Relaxed crystal structures

CuBS2 (R3m), relaxed in r2SCAN:
{"group": "R3m", "cell": {"a": 3.168, "c": 18.358}, "sites": [["B", "3a", 0, 0, 0], ["Cu", "3a", 0, 0, 0.1602], ["S", "3a", 0, 0, 0.2784], ["S", "3a", 0, 0, 0.7415]]}

CuBS2 (R-3m), relaxed in r2SCAN:
{"group": "R-3m", "cell": {"a": 3.155, "c": 19.715}, "sites": [["Cu", "3a", 0, 0, 0], ["B", "3b", 0, 0, 0.5], ["S", "6c", 0, 0, 0.1085]]}
